Relaxed surfaces of Sr6CsNaNb16O32 (Pm)

Miller indices refer to the conventional cell with roughly a = 5.1 Å, b = 5.9 Å, c = 25.8 Å, beta = 94.2°. A slab's termination, or an adsorbate's site, needn't be the most stable one. Unless it was free, the lattice is the bulk crystal's, which may come from another functional.

A (12-3) slab (5 Cs, 5 Na, 80 Nb, 160 O and 30 Sr atoms), relaxed in r2SCAN with the first 94 atoms held:
280
Lattice="11.7884 0 0 0.6855 26.339 0 0 0 28.6728" pbc="T T F"
Sr 0.613 6.722 12.208
O 10.322 24.832 12.409
O 1.456 24.873 12.393
O 4.409 24.867 12.412
O 7.368 24.881 12.422
O 2.252 8.701 12.461
O 5.209 8.743 12.473
O 8.17 8.711 12.501
O 11.114 8.754 12.463
Nb 4.304 17.172 12.643
Nb 7.265 17.195 12.637
Nb 1.363 17.151 12.652
Nb 10.204 17.175 12.654
Sr 2.286 0.466 12.781
Sr 5.694 20.377 12.773
O 4.417 22.419 13.021
O 7.343 22.359 13.023
O 10.322 22.385 13.023
Sr 2.051 13.576 13.139
O 1.47 22.368 13.059
O 5.116 5.143 13.43
O 2.197 5.217 13.435
O 8.057 5.203 13.379
O 11.016 5.185 13.417
Na 6.427 0.791 13.742
Sr 3.84 7.19 13.677
Nb 2.254 10.363 13.824
Nb 5.221 10.405 13.808
Nb 8.161 10.428 13.8
Nb 11.11 10.403 13.799
O 2.164 2.69 14.02
O 5.139 2.701 14.029
O 11.001 2.743 14.038
O 4.3 18.846 13.986
O 10.202 18.798 13.993
O 1.358 18.862 13.951
O 7.276 18.872 13.991
O 8.082 2.7 14.06
Sr 8.928 20.853 14.236
O 0.802 11.848 14.315
O 3.684 11.848 14.288
O 6.718 11.776 14.32
O 9.634 11.871 14.381
Cs 5.563 14.124 14.419
Nb 4.425 24.05 14.364
Nb 7.353 24.038 14.374
Nb 10.316 24.048 14.358
Nb 1.459 24.081 14.363
Nb 9.547 4.188 14.54
Nb 0.695 4.135 14.566
Nb 3.657 4.092 14.562
Nb 6.584 4.133 14.557
O 10.208 16.324 14.61
O 1.374 16.373 14.579
O 4.272 16.438 14.606
O 7.28 16.378 14.6
Sr 7.979 7.342 14.682
O 9.618 9.321 14.936
O 0.787 9.364 14.947
O 6.692 9.374 14.938
O 2.946 25.501 14.897
O 5.899 25.452 14.884
O 8.822 25.494 14.867
O 11.774 25.488 14.887
O 3.747 9.331 14.976
Nb 2.842 17.815 15.111
Nb 5.782 17.795 15.128
Nb 8.729 17.772 15.127
Nb 11.67 17.792 15.118
Sr 1.272 20.998 15.248
Sr 9.652 1.087 15.255
O 2.92 22.979 15.498
O 5.899 23.005 15.498
O 8.836 22.988 15.534
O 11.783 23.04 15.495
Sr 9.417 14.196 15.614
O 0.694 5.764 15.905
O 3.635 5.823 15.854
O 6.593 5.806 15.891
O 9.563 5.837 15.91
Na 2.004 1.411 16.217
Sr 11.205 7.81 16.151
Nb 0.798 11.026 16.282
Nb 3.739 11.048 16.275
Nb 6.687 11.024 16.274
Nb 9.62 10.983 16.299
O 8.724 19.483 16.425
O 0.716 3.322 16.504
O 3.659 3.32 16.535
O 9.53 3.31 16.495
O 6.578 3.363 16.513
O 5.779 19.418 16.468
O 2.853 19.493 16.465
O 11.666 19.467 16.461
Cs 2.973 13.385 7.832
O 5.09 4.002 8.619
Sr 0.665 5.847 8.582
O 2.137 4.035 8.658
O 11.081 4.005 8.69
O 8.077 4.067 8.7
Nb 2.306 9.33 8.924
Nb 11.09 9.306 8.925
Nb 5.215 9.409 8.917
Nb 8.184 9.4 8.938
O 5.127 1.539 9.242
O 2.206 1.581 9.155
O 8.034 1.639 9.194
O 1.393 17.183 9.182
O 4.32 17.339 9.181
O 10.213 17.385 9.19
O 7.201 17.47 9.189
Sr 5.656 19.292 9.178
Na 4.171 26.138 9.171
O 10.992 1.626 9.253
O 0.806 10.735 9.284
O 3.754 10.771 9.391
O 6.68 10.792 9.44
O 9.695 10.766 9.402
Nb 9.488 2.978 9.534
Nb 4.403 22.806 9.513
Nb 7.381 22.792 9.499
Nb 1.477 22.889 9.501
Nb 10.308 22.911 9.502
Nb 0.739 2.82 9.57
Nb 3.651 2.943 9.581
Nb 6.59 3.012 9.561
Sr 5.012 6.06 9.676
O 3.749 8.216 9.82
O 6.68 8.151 9.828
Sr 11.451 12.879 9.775
O 10.213 14.971 9.84
O 5.887 24.249 9.817
O 9.649 8.2 9.858
O 1.308 14.779 9.934
O 4.368 14.876 9.854
O 7.267 14.992 9.863
O 2.977 24.241 9.91
O 8.809 24.249 9.918
O 0.796 8.138 9.955
O 11.789 24.26 9.968
Nb 8.699 16.429 10.141
Sr 10.117 19.537 10.106
Nb 2.845 16.321 10.2
Nb 11.695 16.347 10.172
Nb 5.784 16.368 10.204
Sr 7.437 26.29 10.303
Sr 5.975 13.048 10.41
O 8.855 21.74 10.447
O 11.772 21.69 10.43
O 2.952 21.738 10.473
O 5.877 21.687 10.575
Na 10.769 0.135 10.947
O 0.667 4.584 10.943
O 9.573 4.538 11.011
O 3.66 4.597 10.973
O 6.598 4.63 10.989
Sr 8.276 6.531 11.047
Nb 0.81 9.829 11.326
Nb 3.733 9.848 11.353
Nb 6.675 9.775 11.357
Nb 9.649 9.823 11.359
O 5.756 18.2 11.448
O 3.622 2.148 11.55
O 6.594 2.112 11.546
O 9.579 2.139 11.538
O 2.823 18.087 11.459
O 8.745 18.189 11.468
O 11.702 18.181 11.463
O 0.706 2.127 11.571
Sr 1.562 20.15 11.701
O 8.109 11.177 11.843
O 11.149 11.253 11.822
O 5.227 11.234 11.884
O 2.256 11.262 11.911
Nb 2.947 23.434 11.914
Nb 8.843 23.433 11.915
Nb 11.776 23.416 11.914
Nb 5.885 23.455 11.886
Nb 5.116 3.528 12.097
Nb 8.086 3.494 12.096
Nb 11.005 3.525 12.123
Nb 2.175 3.587 12.069
O 8.696 15.858 12.13
Cs 9.457 13.481 12.228
O 2.857 15.694 12.2
O 11.666 15.724 12.174
O 5.801 15.754 12.152
O 2.263 12.366 16.847
O 5.219 12.427 16.839
O 11.072 12.444 16.788
O 8.171 12.45 16.771
Sr 4.491 21.484 16.77
Nb 5.89 24.657 16.787
Nb 8.811 24.679 16.828
Nb 11.782 24.665 16.836
Nb 2.934 24.649 16.856
Nb 8.067 4.748 17.009
Nb 11.01 4.729 17.041
Nb 2.176 4.758 16.998
Nb 5.129 4.812 17.006
O 2.853 17.03 17.048
O 8.752 16.98 17.045
O 11.644 17.065 17.044
O 5.776 16.933 17.058
Sr 3.579 8.028 17.238
O 2.271 9.992 17.372
O 5.222 9.965 17.417
O 8.126 10.023 17.429
O 11.1 9.958 17.424
O 7.32 26.039 17.393
O 1.482 26.099 17.424
O 4.412 26.081 17.392
O 10.293 26.087 17.385
Cs 1.222 14.811 17.559
Nb 7.256 18.345 17.556
Nb 1.365 18.409 17.573
Nb 4.313 18.369 17.595
Nb 10.206 18.404 17.572
Sr 5.271 1.667 17.863
Sr 8.615 21.646 17.86
O 1.456 23.592 17.934
O 7.311 23.632 17.9
O 10.297 23.562 17.924
O 4.426 23.614 17.978
O 11.016 6.476 18.346
O 2.164 6.447 18.442
O 8.069 6.435 18.506
O 5.152 6.501 18.493
Sr 5.126 14.986 18.55
Na 9.168 1.888 18.837
Sr 6.792 8.609 18.796
Nb 2.263 11.554 18.839
Nb 5.196 11.679 18.812
Nb 8.17 11.736 18.78
Nb 11.109 11.669 18.783
Sr 0.754 1.93 18.946
O 2.18 3.94 19.015
O 5.111 3.922 18.953
O 8.084 3.904 18.977
O 4.326 20.041 19.009
O 11.017 3.912 19.085
O 3.756 13.043 19.108
O 6.652 13.147 19.13
O 7.228 20.012 19.064
O 10.22 20.076 19.109
O 9.641 13.007 19.165
O 1.394 20.011 19.166
Sr 11.866 22.107 19.203
O 0.81 12.833 19.329
Nb 3.641 5.318 19.424
Nb 6.618 5.261 19.429
Nb 9.518 5.335 19.424
Nb 0.723 5.379 19.416
Nb 7.423 25.141 19.414
Nb 1.441 25.158 19.367
Nb 10.304 25.185 19.354
Nb 4.346 25.276 19.38
O 1.371 17.492 19.488
O 7.263 17.471 19.544
O 10.191 17.514 19.545
O 4.35 17.45 19.559
O 5.189 0.17 19.717
O 8.125 0.156 19.747
O 11.066 0.25 19.721
O 0.742 10.434 19.668
O 3.773 10.61 19.692
O 9.635 10.569 19.696
O 2.197 0.217 19.804
Sr 11.064 8.688 19.78
O 6.724 10.725 19.767
Nb 2.825 18.826 19.998
Nb 11.699 18.809 20.012
Nb 5.825 18.857 19.987
Nb 8.712 18.87 20
O 5.802 24.109 20.245
O 8.824 24.059 20.204
O 2.957 24.069 20.287
O 11.771 24.129 20.305
Sr 4.443 22.273 20.434
Cs 8.913 15.086 20.752

A (121) slab (5 Cs, 5 Na, 80 Nb, 160 O and 30 Sr atoms), relaxed in r2SCAN with the first 99 atoms held:
280
Lattice="11.7884 0 0 -5.2013 25.8294 0 0 0 28.8681" pbc="T T F"
O -2.949 20.214 12.304
O -0.023 20.157 12.283
O 2.956 20.181 12.293
O 5.893 20.151 12.32
Na 4.169 24.663 12.252
Nb -1.584 15.135 12.479
Nb 1.363 15.114 12.468
Nb 4.304 15.136 12.468
Nb 7.265 15.16 12.471
O -2.957 22.708 12.68
O 0.002 22.717 12.694
O 2.956 22.676 12.664
O 5.879 22.721 12.664
Sr 1.562 18.301 12.827
Cs 5.563 11.64 12.94
Sr 3.556 4.9 13.108
O 5.107 0.481 13.237
O 8.082 0.488 13.25
O 2.156 0.524 13.274
O 11.025 0.475 13.278
Nb 9.62 8.019 13.473
Nb 0.798 8.064 13.474
Nb 3.739 8.088 13.475
Nb 6.687 8.066 13.465
O 2.171 3.017 13.636
O 8.06 2.974 13.632
O 11.001 3.048 13.608
O 5.14 3.04 13.665
Sr 5.694 18.047 13.816
Sr -4.394 24.357 13.763
O 1.374 13.656 13.95
O -1.581 13.599 13.96
O 4.272 13.706 14
O 7.28 13.653 13.971
O -0.675 6.625 14.141
O 5.195 6.631 14.1
O 2.269 6.679 14.123
O 8.153 6.666 14.127
Sr 9.417 11.249 14.071
Nb -2.941 21.205 14.17
Nb -0.013 21.19 14.175
Nb 2.95 21.206 14.163
Nb 5.882 21.234 14.181
Nb 3.639 1.607 14.295
Nb 6.6 1.569 14.274
Nb 9.528 1.608 14.286
Nb 0.702 1.666 14.291
O -1.586 16.12 14.338
O 1.358 16.196 14.323
O 4.3 16.168 14.35
O 7.276 16.19 14.364
O 2.296 9.134 14.473
O -0.738 9.213 14.47
O 8.167 9.203 14.496
Sr 6.783 4.77 14.644
O 5.211 9.199 14.565
O -1.467 19.806 14.816
O 1.47 19.776 14.843
O 4.417 19.838 14.827
O 7.343 19.781 14.806
Na -0.254 24.288 14.776
Nb 8.729 14.738 14.992
Nb -0.119 14.761 14.991
Nb 2.842 14.784 14.994
Nb 5.782 14.759 15.002
O -4.42 22.341 15.218
O -1.467 22.301 15.188
O 1.456 22.346 15.188
O 4.409 22.333 15.203
Sr -2.861 17.926 15.35
Cs 1.14 11.265 15.463
Sr -0.866 4.525 15.631
O 0.685 0.106 15.76
O 3.659 0.113 15.773
O 6.603 0.1 15.801
O 9.522 0.148 15.797
Nb 5.197 7.644 15.996
Nb -0.684 7.713 15.999
Nb 2.265 7.69 15.989
Nb 8.164 7.689 15.997
O 6.578 2.673 16.131
O 3.637 2.598 16.156
O 9.537 2.642 16.159
O 0.718 2.664 16.189
Sr 1.272 17.672 16.34
Sr 2.972 23.981 16.287
O 5.785 13.223 16.483
O -0.15 13.33 16.523
O 2.858 13.278 16.494
O 8.74 13.281 16.473
O 0.773 6.255 16.624
O 9.635 6.304 16.646
Sr 4.995 10.874 16.595
O 6.69 6.249 16.664
O 3.73 6.29 16.651
Nb -1.472 20.831 16.687
Nb 4.425 20.83 16.693
Nb 7.353 20.814 16.698
Nb 1.459 20.858 16.704
O 5.147 1.098 8.391
O 10.972 1.137 8.407
O 8.126 1.157 8.424
O 2.142 1.078 8.467
Nb 0.796 8.725 8.52
Nb 6.659 8.67 8.493
Nb 9.661 8.661 8.509
Nb 3.735 8.809 8.52
O 2.235 3.525 8.717
O 5.088 3.56 8.704
O 8.028 3.578 8.699
O 11.035 3.588 8.67
Sr 4.322 25.156 8.687
Sr 2.657 18.526 8.804
O 2.295 7.433 9.036
O 5.158 7.38 9.034
Nb 6.533 2.228 9.142
O -0.66 7.411 9.099
O 8.153 7.362 9.069
O 4.36 14.293 9.068
O 7.231 14.291 9.108
O -1.593 14.391 9.08
Nb 3.658 2.156 9.186
Nb 0.707 2.283 9.185
Nb 9.601 2.416 9.17
O 8.106 9.861 9.221
O 1.392 14.177 9.19
Nb -2.958 21.879 9.224
Nb 0.005 21.874 9.213
Nb 2.935 21.938 9.223
Nb 5.903 21.937 9.211
O -0.644 9.893 9.295
O 5.25 9.954 9.335
O 1.408 16.695 9.316
Sr 3.608 5.355 9.407
O 2.253 9.984 9.378
Sr 5.794 12.445 9.357
O -1.559 16.787 9.415
O 7.25 16.811 9.387
O 4.298 16.887 9.371
O 4.388 20.48 9.632
O 1.48 20.506 9.738
O -1.473 20.549 9.801
O 7.372 20.538 9.75
Na -3.204 25.108 9.82
Nb -0.123 15.418 9.877
Nb 2.856 15.372 9.916
Nb -3.072 15.495 9.893
Nb 5.79 15.499 9.92
Cs -2.193 12.005 10.123
O -4.421 23.08 10.056
O -1.483 23.115 10.062
O 1.476 23.082 10.081
O 4.413 23.116 10.189
Sr 7.915 5.241 10.324
Sr 5.994 18.6 10.266
Sr 1.449 12.151 10.608
O 9.509 0.864 10.734
O 3.654 0.822 10.819
O 0.708 0.855 10.787
O 6.613 0.883 10.785
Nb 2.265 8.444 10.974
Nb 5.218 8.398 10.958
Nb 8.165 8.437 10.957
Nb -0.673 8.46 10.965
O 0.701 3.298 11.099
O 6.631 3.322 11.08
O 3.627 3.367 11.087
O 9.529 3.375 11.099
Sr -1.667 18.406 11.083
Sr 0.047 24.76 11.212
O 5.789 14.034 11.414
O -0.114 13.987 11.456
O 2.854 13.955 11.476
O 8.707 14.099 11.48
O 3.727 7.008 11.595
O 6.706 7.042 11.593
O 9.618 7.025 11.568
O 0.801 7.083 11.603
Nb -1.485 21.609 11.673
Nb 1.481 21.564 11.67
Nb 4.41 21.556 11.654
Nb 7.368 21.569 11.669
Nb 11.019 1.936 11.76
Nb 2.155 1.974 11.793
Nb 5.132 2.034 11.774
Nb 8.062 1.971 11.811
O -3.05 16.532 11.806
O -0.084 16.521 11.793
O 2.821 16.466 11.761
O 5.775 16.564 11.797
O 3.756 9.527 11.927
O 6.714 9.493 11.907
O 0.805 9.593 11.94
Sr -0.587 5.142 11.954
O 9.616 9.573 12.018
Nb 2.165 1.209 16.808
Nb 5.104 1.239 16.776
Nb 8.065 1.301 16.823
Nb 11.009 1.251 16.784
O 5.771 15.747 16.884
O -3.062 15.818 16.863
O -0.129 15.789 16.889
O 2.844 15.803 16.91
Sr 2.402 4.435 17.031
O 9.658 8.735 17.03
O 3.728 8.821 16.993
O 6.654 8.825 16.99
O 0.785 8.785 17.069
O -2.957 19.427 17.376
O 2.943 19.435 17.37
O 0.001 19.48 17.363
O 5.874 19.486 17.392
Na -4.71 23.863 17.431
Nb -1.587 14.416 17.502
Nb 1.358 14.382 17.524
Nb 4.304 14.353 17.501
Nb 7.245 14.391 17.502
O 5.888 21.937 17.669
O -2.96 21.974 17.689
O -0.018 21.971 17.703
O 2.949 21.962 17.71
Sr 6.395 4.259 18.116
Sr 4.524 17.571 18.173
Cs 8.494 10.762 18.314
O 2.844 25.545 18.343
O 5.809 25.583 18.345
O -0.115 25.607 18.44
Nb 0.781 7.236 18.523
Nb 9.625 7.26 18.52
Nb 3.753 7.371 18.533
Nb 6.681 7.384 18.542
O -3.03 25.566 18.486
O 2.121 2.423 18.634
O 5.099 2.317 18.694
O 11.004 2.354 18.748
O 8.043 2.345 18.771
Sr -1.473 23.552 18.753
Sr -3.193 17.405 18.908
O 8.112 5.837 18.996
Sr 0.631 10.316 18.967
O 2.285 5.878 19.078
O 5.203 6.057 19.062
O 1.344 12.796 19.066
O 4.321 12.833 19.061
O -1.578 12.9 19.103
O 7.21 12.97 19.13
Nb 9.577 0.876 19.247
O -0.612 5.758 19.181
Nb 0.005 20.496 19.232
Nb 0.642 0.948 19.277
Nb 6.555 0.921 19.255
Nb 3.628 1.046 19.275
O 5.197 8.548 19.335
Nb -2.956 20.539 19.274
Nb 2.917 20.5 19.278
Nb 5.911 20.623 19.314
O -0.664 8.381 19.407
O 2.193 8.489 19.418
O 4.27 15.368 19.414
O 7.229 15.449 19.442
O 8.201 8.308 19.458
O 1.353 15.375 19.493
O -1.553 15.498 19.534
Sr 9.504 4.134 19.679
O -1.469 19.05 19.773
O 1.454 19.127 19.782
O 7.366 19.228 19.765
O 4.432 19.262 19.796
Na 2.93 23.415 19.821
Nb 2.824 13.975 19.94
Nb -0.134 13.999 19.98
Nb 5.763 14.068 19.955
Nb 8.735 14.086 19.985
O 4.36 21.697 20.005
O 7.399 21.68 20.034
Sr 1.164 4.169 20.14
O -1.453 21.602 20.101
O 1.472 21.616 20.073
Sr 0.144 17.372 20.364
Cs 4.233 10.226 21.192
